Relaxed crystal structures

Cu3Mg2SbO6 (C2/m), relaxed in r2SCAN:
{"group": "C2/m", "cell": {"a": 5.343, "b": 9.262, "c": 6.012, "beta": 107.47}, "sites": [["Sb", "2a", 0, 0, 0], ["Mg", "4g", 0, 0.3333, 0], ["Cu", "2d", 0, 0.5, 0.5], ["Cu", "4h", 0, 0.1565, 0.5], ["O", "4i", 0.3813, 0, 0.179], ["O", "8j", 0.9001, 0.1603, 0.179]]}

Cu3MgGaSnO6 (C2), relaxed in r2SCAN:
{"group": "C2", "cell": {"a": 5.331, "b": 9.238, "c": 6.009, "beta": 107.27}, "sites": [["Sn", "2a", 0, 0, 0], ["Mg", "2a", 0, 0.3334, 0], ["Ga", "2a", 0, 0.6668, 0], ["Cu", "2b", 0, 0.5097, 0.5], ["Cu", "2b", 0, 0.1643, 0.5], ["Cu", "2b", 0, 0.8268, 0.5], ["O", "4c", 0.3969, 0.0064, 0.1788], ["O", "4c", 0.8827, 0.1655, 0.1791], ["O", "4c", 0.9004, 0.8283, 0.1787]]}

Cu3MgGaGeO6 (C2), relaxed in r2SCAN:
{"group": "C2", "cell": {"a": 5.137, "b": 8.905, "c": 5.963, "beta": 106.9}, "sites": [["Ge", "2a", 0, 0, 0], ["Mg", "2a", 0, 0.3334, 0], ["Ga", "2a", 0, 0.6668, 0], ["Cu", "2b", 0, 0.5061, 0.5], ["Cu", "2b", 0, 0.1533, 0.5], ["Cu", "2b", 0, 0.8407, 0.5], ["O", "4c", 0.3754, 0.0057, 0.1761], ["O", "4c", 0.8933, 0.1551, 0.176], ["O", "4c", 0.9099, 0.8394, 0.176]]}

Cu3ZnAlSnO6 (C2), relaxed in r2SCAN:
{"group": "C2", "cell": {"a": 5.273, "b": 9.142, "c": 5.994, "beta": 107.2}, "sites": [["Sn", "2a", 0, 0, 0], ["Zn", "2a", 0, 0.3334, 0], ["Al", "2a", 0, 0.6668, 0], ["Cu", "2b", 0, 0.5139, 0.5], ["Cu", "2b", 0, 0.165, 0.5], ["Cu", "2b", 0, 0.8225, 0.5], ["O", "4c", 0.4002, 0.0141, 0.1777], ["O", "4c", 0.8692, 0.1633, 0.1783], ["O", "4c", 0.9109, 0.8228, 0.178]]}

LiCu3AlSbO6 (C2), relaxed in r2SCAN:
{"group": "C2", "cell": {"a": 5.163, "b": 8.941, "c": 5.993, "beta": 106.87}, "sites": [["Sb", "2a", 0, 0, 0], ["Li", "2a", 0, 0.3334, 0], ["Al", "2a", 0, 0.6668, 0], ["Cu", "2b", 0, 0.5118, 0.5], ["Cu", "2b", 0, 0.1606, 0.5], ["Cu", "2b", 0, 0.8293, 0.5], ["O", "4c", 0.3899, 0.015, 0.1781], ["O", "4c", 0.8726, 0.1576, 0.1784], ["O", "4c", 0.9187, 0.8275, 0.1787]]}

LiCu3AlSbO6 (P-6c2), relaxed in r2SCAN:
{"group": "P-6c2", "cell": {"a": 5.161, "c": 11.488}, "sites": [["Sb", "2a", 0, 0, 0], ["Li", "2c", "1/3", "2/3", 0], ["Al", "2e", "2/3", "1/3", 0], ["Cu", "6k", 0.3416, 0.0249, 0.25], ["O", "12l", 0.345, 0.03, 0.0891]]}

LiCu3AlSbO6 (C2/c), relaxed in r2SCAN:
{"group": "C2/c", "cell": {"a": 5.163, "b": 8.939, "c": 11.966, "beta": 106.53}, "sites": [["Sb", "4e", 0, 0.0012, 0.25], ["Li", "4e", 0, 0.3345, 0.25], ["Al", "4e", 0, 0.6678, 0.25], ["Cu", "4b", 0, 0.5, 0], ["Cu", "8f", 0.9831, 0.1655, 0.4999], ["O", "8f", 0.3884, 0.0165, 0.3394], ["O", "8f", 0.8712, 0.1586, 0.3391], ["O", "8f", 0.9164, 0.8286, 0.3392]]}

LiCu3AlSbO6 (P312), relaxed in r2SCAN:
{"group": "P312", "cell": {"a": 5.162, "c": 11.463}, "sites": [["Sb", "1a", 0, 0, 0], ["Li", "1c", "1/3", "2/3", 0], ["Al", "1e", "2/3", "1/3", 0], ["Li", "1b", 0, 0, 0.5], ["Al", "1d", "1/3", "2/3", 0.5], ["Sb", "1f", "2/3", "1/3", 0.5], ["Cu", "6l", 0.343, 0.0043, 0.2499], ["O", "6l", 0.3448, 0.0302, 0.0892], ["O", "6l", 0.3522, 0.988, 0.4107]]}

LiCu3AlSbO6 (P6322), relaxed in r2SCAN:
{"group": "P6_322", "cell": {"a": 5.159, "c": 11.457}, "sites": [["Sb", "2b", 0, 0, 0.25], ["Li", "2c", "1/3", "2/3", 0.25], ["Al", "2d", "1/3", "2/3", 0.75], ["Cu", "6g", 0.3328, 0, 0], ["O", "12i", 0.3454, 0.0305, 0.1608]]}
